Relaxed structures: amorphous SiO2/HfO2 with an oxide layer of 50% Ta and 50% Zr

Each slab has the added oxide between SiO2 below and HfO2 above. Learned potentials melted, quenched and relaxed it. DFT then relaxed only its middle, for up to 12 steps.

A slab (Hf24O114Si24Ta4Zr4), relaxed in r2SCAN:
170
Lattice="10.5 0 0 0 10.5 0 0 0 30" pbc="T T F"
O 2.502 4.258 5.317
O 5.231 5.897 5.539
O 10.445 3.09 5.736
Si 3.899 4.96 5.967
O 7.493 2.953 6.161
O 7.966 6.501 6.196
Si 1.437 3.488 6.33
O 4.702 3.563 6.294
Si 9.06 3.06 6.676
Si 6.396 6.218 6.683
O 0.376 6.528 6.709
O 3.147 6.063 6.939
O 2.119 2.193 6.994
Si 6.14 3.351 7.043
Si 9.309 6.097 7.079
O 9.16 4.525 7.32
O 5.918 7.503 7.539
O 6.425 4.864 7.62
Si 1.668 5.991 7.63
O 9.197 1.808 7.709
O 1.319 4.409 7.69
O 5.834 2.175 8.113
O 5.696 10.062 8.278
O 3.481 0.656 8.359
Si 2.323 1.757 8.547
O 9.209 6.753 8.527
Si 6.169 8.598 8.699
Si 5.029 0.92 8.778
O 7.749 8.847 8.89
O 0.892 1.212 9.068
O 1.892 6.64 9.109
Si 9.854 1.72 9.192
O 2.953 2.82 9.631
Si 8.679 7.75 9.703
O 9.748 3.127 9.93
O 8.991 0.652 10.001
O 5.442 8.254 10.091
O 4.969 1.259 10.38
Si 1.684 6.184 10.639
O 9.613 8.725 10.62
O 0.433 5.214 10.711
O 7.976 6.711 10.779
Si 3.793 2.248 10.932
Si 9.413 10.223 11.246
Si 10.206 3.898 11.256
O 5.34 5.999 11.318
O 2.86 5.385 11.402
O 1.403 7.571 11.403
Si 5.293 7.613 11.555
O 2.72 1.39 11.793
O 4.484 3.443 11.773
O 0.246 0.345 11.928
O 8.923 4.482 12.017
Si 4.285 5.024 12.075
O 0.6 2.945 12.215
Si 8.24 5.932 12.194
O 3.846 7.919 12.182
O 8.2 10.348 12.321
Si 1.245 1.476 12.528
Si 2.323 7.906 12.669
O 6.289 8.245 12.67
O 9.143 6.976 13.076
O 7.035 5.538 13.192
O 2.053 9.359 13.252
O 4.909 0.236 13.594
Zr 6.842 9.938 13.634
O 4.462 5.311 13.686
O 2.004 6.745 13.76
O 1.682 1.266 14.074
Ta 3.224 10.425 14.327
Si 8.851 7.446 14.581
Ta 5.993 5.801 14.783
O 8.02 8.816 14.834
O 9.091 2.847 14.889
O 0.338 5.055 14.961
Si 1.152 6.439 15.064
O 10.359 7.5 15.23
O 6.959 0.799 15.445
O 3.694 9.038 15.401
O 7.921 6.458 15.482
Si 10.165 3.797 15.738
O 5.515 7.267 15.875
O 3.366 1.088 16.03
O 0.574 9.999 15.977
O 5.979 4.559 16.091
O 0.915 2.952 16.222
Ta 8.062 2.115 16.357
O 1.989 6.893 16.377
Hf 1.314 1.116 16.688
Zr 5.178 0.837 16.928
O 9.097 4.071 16.958
Hf 7.274 7.862 17.127
Zr 0.507 8.333 17.157
O 9.288 1.185 17.258
O 6.322 2.457 17.297
Zr 3.877 7.885 17.267
O 9.002 8.833 17.357
O 5.679 9.355 17.355
O 2.344 9.229 17.612
Hf 5.985 4.591 18.224
O 4.367 6.173 18.198
O 7.375 6.157 18.185
O 10.419 6.613 18.45
O 4.325 0.831 18.744
O 1.308 1.01 18.659
Hf 9.408 4.78 19.008
O 7.337 0.581 19.096
O 0.487 3.669 19.076
O 4.338 3.712 19.061
O 7.596 3.677 19.13
O 7.312 8.492 19.113
O 0.472 9.094 19.129
O 3.967 8.789 19.289
Hf 8.992 9.868 19.264
Ta 2.344 9.896 19.555
Hf 5.736 9.809 19.664
O 2.085 6.276 20.225
O 9.546 0.979 20.314
Hf 3.751 5.311 20.278
O 5.761 5.821 20.329
Hf 0.641 2.26 20.415
Hf 0.399 7.314 20.438
Hf 4.205 2.14 20.531
Hf 7.575 2.162 20.549
O 9.159 6.073 20.603
Hf 7.311 7.029 20.621
O 2.5 0.902 20.748
O 5.725 0.817 20.947
O 9.183 8.671 20.913
O 9.316 3.356 20.993
O 2.599 3.557 20.979
O 1.943 8.793 20.997
O 5.849 3.286 21.073
O 5.979 8.533 21.121
O 0.563 2.169 22.652
O 4.06 2.169 22.652
O 7.562 2.172 22.651
O 0.564 7.42 22.654
O 4.061 7.42 22.655
O 7.565 7.421 22.654
O 0.569 4.697 22.849
O 4.067 4.696 22.848
O 7.568 4.698 22.846
O 0.567 9.945 22.848
O 4.066 9.945 22.848
O 7.567 9.947 22.845
Hf 2.317 3.581 23.138
Hf 5.817 3.582 23.136
Hf 9.317 3.583 23.136
Hf 2.316 8.832 23.14
Hf 5.816 8.833 23.137
Hf 9.316 8.833 23.138
Hf 0.567 0.918 24.236
Hf 4.067 0.918 24.236
Hf 7.568 0.919 24.234
Hf 0.569 6.168 24.238
Hf 4.069 6.166 24.238
Hf 7.569 6.167 24.237
O 2.313 2.211 24.611
O 5.814 2.212 24.607
O 9.314 2.212 24.607
O 2.314 7.461 24.613
O 5.814 7.462 24.61
O 9.317 7.462 24.611
O 2.32 5.019 24.663
O 5.819 5.021 24.662
O 9.318 5.021 24.661
O 2.317 10.27 24.662
O 5.819 10.271 24.661
O 9.317 10.271 24.661

A slab (Hf24O114Si24Ta4Zr4), relaxed in r2SCAN:
170
Lattice="10.5 0 0 0 10.5 0 0 0 29" pbc="T T F"
O 4.016 4.548 5.082
O 1.372 5.433 5.201
O 9.2 5.596 5.154
O 5.059 8.904 5.163
O 6.581 5.103 5.288
O 3.246 7.139 5.262
O 7.426 7.683 5.327
O 5.934 2.507 5.446
O 7.062 10.428 5.4
O 8.515 2.015 5.549
O 2.529 9.743 5.54
O 0.161 3.307 5.722
Si 2.9 5.617 5.669
Si 7.759 6.128 5.736
Si 5.436 4.038 5.753
Si 3.629 8.592 5.833
Si 6.535 8.962 5.829
O 0.315 0.647 5.852
Si 0.003 4.905 5.875
Si 7.073 1.446 5.98
Si 9.963 1.967 6.252
Si 1.467 10.311 6.625
O 2.956 5.472 7.295
O 7.894 6.068 7.347
O 0.84 8.974 7.344
O 5.168 4.098 7.369
O 10.377 5.223 7.474
O 3.792 8.636 7.469
O 6.391 8.9 7.468
O 7.075 1.338 7.598
O 2.117 0.875 7.699
O 5.305 6.587 7.828
O 9.82 1.981 7.872
Si 4.356 5.309 8.093
O 4.625 1.343 8.178
Si 5.158 8.145 8.211
Si 9.157 5.873 8.327
Si 10.47 8.782 8.725
O 9.649 7.377 8.787
Si 3.151 1.228 8.869
Si 6.233 1.754 8.882
O 9.531 10.097 8.969
Si 9.082 1.152 9.201
O 6.346 3.269 9.499
O 8.655 4.86 9.472
O 2.707 2.625 9.585
O 3.951 4.989 9.573
O 7.473 1.058 9.788
O 5.203 8.015 9.859
O 1.073 8.752 9.899
O 3.144 10.492 9.908
Si 7.328 4.343 10.28
Si 3.021 3.976 10.4
O 9.727 1.914 10.509
O 6.432 5.65 10.549
Si 2.048 9.668 10.77
O 1.764 4.897 10.912
Si 5.58 6.945 11.082
O 8.001 3.637 11.586
O 3.907 3.669 11.727
O 1.27 0.232 11.757
Si 9.358 2.761 11.851
O 4.28 6.33 11.884
O 2.674 8.764 11.962
O 6.5 7.645 12.191
O 0.124 3.665 12.317
Si 1.137 4.903 12.421
Si 4.021 4.964 12.722
O 3.775 0.329 13.196
O 9.122 1.927 13.228
O 0.395 6.081 13.239
O 2.505 4.933 13.436
Ta 2.065 9.985 13.36
O 5.176 4.754 13.79
O 8.87 8.669 13.773
O 5.84 1.792 14.001
O 0.185 0.006 14.129
Zr 7.043 7.942 14.057
O 1.796 8.395 14.412
Si 9.978 1.445 14.505
O 5.657 9.303 14.492
Ta 4.809 0.475 14.822
O 0.651 2.374 15.122
Ta 1.079 6.378 15.086
Zr 5.703 3.446 15.152
O 2.647 0.243 15.296
O 7.096 6.417 15.341
Ta 9.539 9.253 15.432
O 8.986 0.887 15.684
O 10.175 7.385 15.701
O 4.07 2.312 15.776
O 2.595 6.858 16.126
O 7.836 8.959 16.134
O 7.455 3.566 16.239
O 6.373 0.748 16.277
O 0.696 4.94 16.258
Hf 2.173 2.013 16.352
Zr 2.536 8.865 16.423
O 0.565 9.645 16.597
O 5.176 4.797 16.664
O 4.377 9.633 16.701
Zr 7.1 5.607 17.145
Hf 7.724 1.799 17.311
Hf 6.243 9.413 17.327
O 1.812 0.889 17.922
O 2.465 3.36 17.996
O 6.171 7.464 17.978
O 9.368 3.06 18.113
O 5.846 2.537 18.249
Hf 0.203 4.55 18.193
O 8.957 5.707 18.24
O 9.404 8.484 18.341
O 9.155 0.624 18.439
Hf 4.477 4.192 18.448
O 2.118 8.578 18.37
Hf 0.342 9.862 18.66
O 6.621 0.058 18.851
O 6.244 5.122 19.044
O 3.762 5.922 19.237
O 0.771 6.055 19.38
Hf 2.359 1.874 19.694
Hf 9.417 7.167 19.682
O 3.884 0.687 19.776
Hf 2.387 7.286 19.836
Hf 9.507 1.993 19.873
Hf 5.721 6.885 19.893
Hf 5.694 1.468 19.954
O 0.658 0.782 20.15
O 0.572 3.366 20.078
O 4.113 3.168 20.219
O 7.592 2.434 20.3
O 7.549 7.649 20.319
O 4.175 8.205 20.285
O 0.544 8.45 20.291
O 2.336 4.919 21.845
O 5.838 4.92 21.845
O 9.336 4.919 21.844
O 2.334 10.171 21.857
O 5.837 10.17 21.855
O 9.334 10.171 21.86
O 2.336 2.39 22.044
O 5.833 2.391 22.045
O 9.334 2.392 22.046
O 2.336 7.645 22.049
O 5.834 7.644 22.048
O 9.335 7.644 22.05
Hf 0.586 3.505 22.326
Hf 4.085 3.504 22.328
Hf 7.584 3.506 22.327
Hf 0.586 8.758 22.341
Hf 4.086 8.757 22.339
Hf 7.585 8.758 22.34
Hf 2.335 0.921 23.439
Hf 5.834 0.919 23.438
Hf 9.334 0.923 23.44
Hf 2.335 6.166 23.431
Hf 5.834 6.167 23.431
Hf 9.334 6.165 23.431
O 0.585 4.87 23.801
O 4.086 4.87 23.802
O 7.587 4.872 23.801
O 0.586 10.125 23.816
O 4.089 10.123 23.813
O 7.583 10.124 23.816
O 0.585 2.067 23.856
O 4.083 2.065 23.859
O 7.583 2.067 23.857
O 0.585 7.311 23.86
O 4.083 7.311 23.861
O 7.583 7.311 23.86

A slab (Hf24O114Si24Ta4Zr4), relaxed in r2SCAN:
170
Lattice="10.5 0 0 0 10.5 0 0 0 30" pbc="T T F"
O 6.726 3.791 5.415
O 4.233 2.712 5.485
O 1.91 1.123 5.874
O 9.252 4.657 5.911
Si 5.255 3.833 6.1
O 4.84 5.424 6.079
O 0.233 6.815 6.228
O 0.331 9.541 6.25
Si 3.357 1.663 6.401
Si 7.985 3.82 6.443
O 4.16 0.255 6.629
O 8.543 8.26 6.704
O 8.288 2.269 6.761
Si 10.364 5.351 6.867
Si 10.164 8.204 6.863
Si 1.011 0.326 6.976
O 1.026 4.237 7.009
O 6.202 9.382 7.103
O 4.175 7.852 7.235
Si 4.406 6.244 7.445
Si 4.647 9.438 7.482
O 10.489 1.35 7.681
O 2.946 2.609 7.682
O 5.408 3.419 7.697
O 7.623 4.59 7.833
O 3.037 5.492 7.835
Si 7.622 9.087 7.757
Si 8.918 1.454 8
Si 2.288 4.052 8.011
O 8.337 10.475 8.093
O 1.908 10.267 8.2
O 9.9 5.67 8.399
O 10.433 8.205 8.477
Si 6.268 4.406 8.686
O 5.475 5.844 8.653
O 4.267 9.809 9.023
O 7.386 8.302 9.142
O 8.599 2.178 9.397
Si 10.288 6.881 9.405
O 2.001 3.972 9.599
Si 2.765 10.195 9.562
O 1.229 6.487 10.003
O 6.595 3.711 10.124
O 2.185 8.926 10.356
O 2.631 0.964 10.611
O 9.206 7.12 10.558
Si 7.832 7.958 10.647
Si 7.682 2.588 10.659
Si 1.592 5.081 10.699
O 6.967 1.297 11.334
O 0.247 4.572 11.394
O 7.969 9.359 11.394
O 6.851 7.011 11.545
O 8.653 3.157 11.807
O 2.747 5.31 11.794
Si 2.031 8.657 11.924
Si 1.967 1.138 12.12
O 0.641 2.092 12.107
Si 7.419 0.065 12.308
Si 10.167 3.398 12.317
O 0.809 7.747 12.428
O 3.366 7.858 12.437
O 1.731 10.103 12.616
Si 3.24 6.309 12.973
O 8.747 0.386 13.214
O 4.761 5.769 13.235
O 2.939 1.702 13.296
Ta 6.488 6.422 13.315
O 6.239 10.139 13.307
O 10.005 4.129 13.77
O 9.053 6.931 14.014
O 7.338 4.976 14.12
O 2.337 6.305 14.31
Zr 0.501 7.631 14.373
O 6.203 7.755 14.49
Si 3.435 1.216 14.77
O 10.25 1.88 14.818
O 4.702 2.213 15.032
Ta 9.08 5.272 14.988
O 0.134 9.548 14.996
O 3.936 10.175 14.964
Ta 9.158 0.337 15.054
Zr 5.918 9.662 15.233
O 7.23 1.089 15.322
O 0.182 6.082 15.668
O 8.084 9.245 15.806
O 2.178 1.266 15.891
Si 6.011 1.989 15.992
O 1.813 3.942 16.245
O 1.823 8.017 16.173
O 6.569 3.427 16.381
Ta 0.525 2.628 16.452
O 9.464 3.809 16.493
Zr 2.045 5.955 16.644
O 8.181 6.012 16.706
Zr 1.583 9.876 16.763
O 10.122 0.696 16.86
O 5.455 0.833 17.012
O 5.862 8.239 17.054
Hf 7.767 7.965 17.338
Hf 7.763 4.143 17.767
O 3.759 6.123 17.855
O 3.25 9.664 18.067
O 0.969 6.021 18.253
O 0.674 2.333 18.387
O 6.223 5.524 18.444
O 8.288 9.723 18.438
O 8.402 2.3 18.511
O 0.643 9.696 18.547
O 3.347 2.705 18.646
Hf 4.425 8.025 18.684
O 5.865 2.807 18.796
Hf 9.626 0.73 18.925
Hf 4.528 1.005 18.925
Hf 4.466 4.396 18.971
O 5.534 9.684 19.132
O 7.913 7.568 19.421
O 8.082 4.367 19.884
O 2.858 7.787 19.953
Hf 1.776 2.695 20.103
O 2.893 0.764 20.196
O 2.869 4.615 20.163
Hf 1.391 6.094 20.172
Hf 7.155 9.444 20.161
Hf 1.763 9.513 20.198
Hf 7.196 2.449 20.269
Hf 6.969 5.989 20.262
O 8.207 0.686 20.499
O 5.592 7.647 20.54
O 0.378 0.885 20.609
O 5.636 1.079 20.668
O 0.442 4.302 20.664
O 5.524 4.478 20.721
O 0.415 7.872 20.712
O 1.557 2.606 22.31
O 6.807 2.608 22.309
O 1.555 6.096 22.311
O 6.806 6.098 22.311
O 1.553 9.597 22.307
O 6.803 9.602 22.306
O 4.28 2.599 22.51
O 9.528 2.6 22.504
O 4.277 6.096 22.511
O 9.527 6.099 22.507
O 4.275 9.594 22.504
O 9.526 9.6 22.498
Hf 0.141 0.85 22.79
Hf 5.389 0.846 22.791
Hf 0.144 4.349 22.794
Hf 5.394 4.348 22.798
Hf 0.14 7.849 22.79
Hf 5.389 7.846 22.794
Hf 2.805 2.596 23.897
Hf 8.055 2.598 23.894
Hf 2.804 6.094 23.899
Hf 8.055 6.099 23.896
Hf 2.802 9.592 23.895
Hf 8.054 9.598 23.89
O 1.507 0.85 24.264
O 3.947 0.841 24.317
O 9.199 0.846 24.315
O 6.758 0.852 24.263
O 1.51 4.349 24.272
O 3.953 4.344 24.323
O 9.203 4.347 24.317
O 6.761 4.351 24.273
O 1.506 7.846 24.266
O 3.948 7.846 24.321
O 6.759 7.853 24.265
O 9.2 7.852 24.316

A slab (Hf24O114Si24Ta4Zr4), relaxed in r2SCAN:
170
Lattice="10.5 0 0 0 10.5 0 0 0 30" pbc="T T F"
O 2.177 1.953 5.245
O 4.917 3.121 5.508
O 10.025 1.533 5.663
O 7.594 2.522 5.76
O 1.139 9.95 5.765
O 7.888 10.375 5.892
Si 1.027 1.058 6.024
Si 3.613 2.255 6.018
O 4.228 0.771 6.192
Si 8.544 1.323 6.308
Si 6.32 3.353 6.344
O 7.317 7.693 6.29
O 6.665 4.953 6.352
O 0.892 7.412 6.504
O 9.104 5.886 6.625
O 3.289 8.769 6.643
O 0.946 4.78 6.846
Si 1.653 8.799 6.813
Si 7.544 6.204 6.932
Si 7.343 9.203 6.893
Si 0.102 6.146 7.154
Si 4.272 9.977 7.162
O 3.107 3.1 7.318
O 5.803 9.532 7.284
O 1.308 1.248 7.629
O 6.145 2.661 7.823
Si 2.081 4.221 7.854
O 8.712 1.345 7.953
O 3.034 5.487 8.209
O 8.376 9.32 8.173
O 1.35 9.315 8.354
O 3.615 0.023 8.547
O 7.179 6.339 8.511
Si 2.012 0.276 8.741
O 10.498 6.438 8.734
Si 8.544 0.18 9.077
O 1.435 3.69 9.247
Si 6.486 2.403 9.404
O 5.09 5.038 9.463
Si 3.737 5.883 9.638
O 7.252 0.984 9.733
Si 6.639 5.328 9.689
O 7.267 3.814 9.823
O 4.093 7.451 10.005
O 1.61 0.947 10.093
Si 10.478 6.67 10.331
O 5.196 2.136 10.374
O 9.38 10.229 10.389
O 8.965 7.05 10.655
Si 1.528 4.262 10.763
O 2.872 5.194 10.845
O 0.889 7.839 10.904
O 5.088 9.954 10.946
O 0.28 5.231 11.043
O 6.67 6.183 11.073
Si 4.279 8.547 11.244
Si 4.866 0.981 11.486
Si 1.806 1.378 11.612
Si 7.726 7.288 11.599
O 7.438 8.885 11.612
O 2.875 9.151 11.678
O 1.5 2.991 11.802
Si 8.683 9.945 11.865
O 3.359 1.267 12.001
O 0.826 0.437 12.462
O 8.354 0.918 12.451
O 4.88 7.766 12.546
Zr 1.221 8.869 12.597
O 5.697 1.247 12.876
O 9.542 9.135 12.99
O 8.786 4.027 13.131
O 7.991 6.775 13.142
O 0.261 7.072 13.407
Hf 8.86 2.147 13.843
O 1.724 4.967 13.874
Ta 7.477 5.038 14.046
O 5.706 5.655 14.017
O 2.591 7.41 13.985
O 4.152 3.028 14.124
Si 5.479 2.129 14.226
O 6.896 3.015 14.446
Si 1.353 6.405 14.394
Ta 4.489 7.149 14.369
O 0.334 2.269 14.452
O 2.187 10.087 14.503
Zr 2.23 3.26 14.62
Zr 9.22 7.597 14.69
O 4.853 8.746 15.211
O 8.945 0.768 15.359
O 8.339 5.801 15.441
Hf 0.625 0.503 15.48
O 5.354 1.185 15.554
O 7.794 8.732 15.568
O 10.377 9.056 15.662
O 0.591 6.615 15.813
O 4.015 6.173 15.929
Hf 3.662 10.229 15.871
O 2.319 1.518 16.108
O 2.312 4.012 16.401
Ta 8.579 9.887 16.795
O 2.404 9.225 17.009
O 4.577 3.401 17.386
Zr 0.858 8.112 17.409
O 10.408 0.335 17.451
O 7.168 0.226 17.582
Hf 6.016 1.929 17.571
O 7.39 3.266 17.565
O 4.079 0.816 17.745
Ta 2.792 2.637 17.756
Hf 4.075 5.593 17.831
O 9.242 8.383 17.964
O 0.854 2.869 18.162
O 1.99 6.476 18.218
O 9.527 5.279 18.402
O 4.411 7.517 18.41
O 6.045 5.543 18.589
O 2.852 4.2 18.963
Hf 7.84 4.525 19.006
Hf 0.83 4.806 19.021
Hf 0.121 1.209 19.338
O 0.994 8.709 19.371
O 2.373 1.471 19.522
O 5.664 1.784 19.624
Hf 4.124 0.402 19.739
O 9.268 2.623 19.686
O 7.116 8.789 19.834
Hf 5.825 7.292 19.864
Hf 2.553 7.606 20.019
Hf 9.02 8.413 20.046
O 9.416 10.277 20.003
O 7.705 6.316 20.334
O 4.029 6.168 20.402
O 0.761 6.307 20.416
O 3.97 9.064 20.381
O 0.693 3.864 21.006
O 7.496 3.894 21.022
O 4.093 3.7 21.344
O 4.032 1.278 21.541
O 0.533 1.401 21.491
O 7.594 1.484 21.642
Hf 5.855 2.719 21.682
Hf 9.238 2.756 21.724
Hf 2.35 2.817 21.753
O 2.32 7.201 22.099
O 5.822 7.2 22.094
O 9.335 7.197 22.098
Hf 0.592 5.664 22.298
Hf 4.092 5.667 22.296
Hf 7.597 5.665 22.296
O 2.341 4.678 22.795
O 5.842 4.681 22.793
O 9.341 4.674 22.803
O 2.325 9.772 22.776
O 5.831 9.773 22.764
O 9.325 9.768 22.779
Hf 0.571 0.37 23.323
Hf 4.072 0.373 23.313
Hf 7.573 0.372 23.325
O 2.331 1.708 23.478
O 5.829 1.708 23.48
O 9.332 1.704 23.496
Hf 2.328 8.104 23.905
Hf 5.829 8.109 23.899
Hf 9.331 8.1 23.906
O 0.582 6.849 24.043
O 4.081 6.853 24.037
O 7.582 6.855 24.034
O 0.577 9.29 24.624
O 4.084 9.295 24.616
O 7.571 9.293 24.625

A slab (Hf24O114Si24Ta4Zr4), relaxed in r2SCAN:
170
Lattice="10.5 0 0 0 10.5 0 0 0 29" pbc="T T F"
O 7.251 0.693 5.068
O 0.292 7.362 5.098
O 4.544 0.043 5.151
O 1.915 9.595 5.223
O 9.718 9.804 5.183
O 3.735 7.748 5.293
O 5.562 2.706 5.541
O 0.119 4.393 5.516
Si 5.759 1.071 5.705
Si 0.486 8.895 5.668
Si 3.477 9.357 5.673
Si 8.717 0.44 5.799
O 9.642 1.796 5.798
O 4.323 5.068 5.798
Si 0.344 5.976 5.995
Si 3.5 6.407 6.255
Si 5.507 4.121 6.413
Si 10.071 3.192 6.51
O 6.832 5.11 6.545
O 1.92 6.02 6.472
O 9.479 6.137 6.924
O 5.866 0.78 7.301
O 8.721 3.647 7.275
O 0.529 8.757 7.302
O 3.595 9.379 7.302
O 8.28 10.356 7.271
Si 8.234 5.179 7.412
O 0.654 3.058 7.726
O 4.152 6.838 7.682
O 6.113 8.684 7.687
O 5.189 3.599 7.921
Si 6.819 10.139 7.954
Si 4.563 8.34 8.106
O 0.574 0.648 8.298
O 2.978 1.933 8.426
Si 1.382 2.028 8.704
Si 0.458 9.596 8.674
O 7.905 5.717 8.884
Si 4.109 3.015 8.971
O 3.207 4.277 9.396
O 6.873 10.359 9.532
O 4.364 8.514 9.684
O 9.403 3.898 9.929
O 0.324 9.132 10.131
O 1.055 2.435 10.24
O 4.866 2.381 10.232
Si 8.13 4.869 10.244
O 6.847 3.953 10.42
O 1.142 5.116 10.663
Si 0.239 3.73 10.796
Si 2.772 5.012 10.759
O 3.454 6.431 10.79
O 6.16 7.045 10.998
Si 4.639 7.508 10.966
Si 6.568 0.006 11.137
Si 6.095 2.799 11.222
O 4.98 0.002 11.541
O 7.044 1.525 11.486
O 8.484 5.746 11.542
O 7.41 9.369 11.881
O 3.127 4.141 12.055
O 2.336 9.932 12.242
O 10.363 3.784 12.351
O 9.933 7.506 12.391
O 4.258 8.209 12.377
Zr 7.554 7.465 12.498
Zr 0.455 9.348 12.489
O 5.591 3.431 12.612
Si 3.928 9.785 12.568
Ta 10.161 5.63 12.986
O 9.949 0.441 13.122
Si 4.142 3.728 13.252
O 6.19 6.58 13.657
O 3.605 2.325 13.836
O 1.25 5.764 13.916
O 4.274 10.214 14.076
O 8.891 5.441 14.254
O 4.191 4.88 14.381
O 8.182 8.403 14.357
O 0.543 8.705 14.449
Si 10.224 1.275 14.524
O 1.343 1.178 14.615
O 9.65 2.739 14.839
Si 2.665 1.943 15.092
Ta 5.269 6.357 15.245
Ta 9.514 8.906 15.487
O 5.202 8.23 15.597
O 9.654 0.311 15.752
O 2.231 3.322 15.765
Zr 1.936 5.205 15.789
Ta 4.882 10.05 15.908
Zr 8.768 4.136 16.024
O 6.507 0.31 16.128
O 3.466 1.028 16.186
O 7.103 3.134 16.287
O 6.695 5.858 16.289
O 0.005 5.397 16.362
O 3.544 6.303 16.361
O 9.495 7.887 17.02
Hf 7.17 1.672 17.596
O 9.16 2.723 17.732
O 4.467 9.859 17.796
O 1.797 5.029 18.039
O 1.625 2.314 18.136
O 8.59 5.243 18.078
O 1.692 7.512 18.098
O 8.601 0.183 18.203
O 5.185 1.935 18.198
Hf 10.488 6.394 18.231
O 1.52 10.323 18.162
O 5.039 4.858 18.297
O 5.135 7.413 18.31
Hf 3.284 1.108 18.406
Hf 6.701 6.118 18.386
Hf 10.445 1.186 18.497
Hf 3.401 6.376 18.554
O 7.307 7.786 19.311
O 7.155 2.603 19.481
Hf 1.688 3.729 19.644
Hf 8.766 3.818 19.625
O 10.201 7.928 19.611
Hf 1.55 8.928 19.611
Hf 5.079 9.002 19.614
Hf 5.237 3.458 19.665
Hf 8.556 9.254 19.662
O 3.397 2.577 19.875
O 10.38 2.584 19.98
O 10.449 5.165 19.981
O 3.333 7.878 19.962
O 6.904 5.043 20.118
O 6.729 10.217 20.116
O 3.433 10.384 20.071
O 10.383 10.406 20.129
O 3.263 5.12 20.163
O 1.616 3.943 21.763
O 5.115 3.942 21.761
O 8.612 3.944 21.764
O 1.617 9.194 21.761
O 5.114 9.191 21.762
O 8.612 9.194 21.759
O 1.616 1.22 21.956
O 5.114 1.217 21.957
O 8.614 1.22 21.956
O 1.614 6.469 21.955
O 5.114 6.466 21.956
O 8.614 6.468 21.956
Hf 3.364 0.103 22.247
Hf 6.864 0.103 22.247
Hf 10.364 0.106 22.243
Hf 3.363 5.353 22.245
Hf 6.863 5.353 22.247
Hf 10.363 5.354 22.247
Hf 1.616 2.689 23.347
Hf 5.115 2.688 23.345
Hf 8.614 2.688 23.347
Hf 1.615 7.939 23.343
Hf 5.115 7.936 23.346
Hf 8.614 7.939 23.343
O 3.365 3.98 23.718
O 6.862 3.979 23.719
O 10.364 3.982 23.72
O 3.364 9.229 23.719
O 6.865 9.23 23.718
O 10.363 9.232 23.713
O 3.364 1.539 23.774
O 6.865 1.539 23.773
O 10.364 1.541 23.771
O 3.363 6.788 23.77
O 6.864 6.789 23.772
O 10.364 6.792 23.771
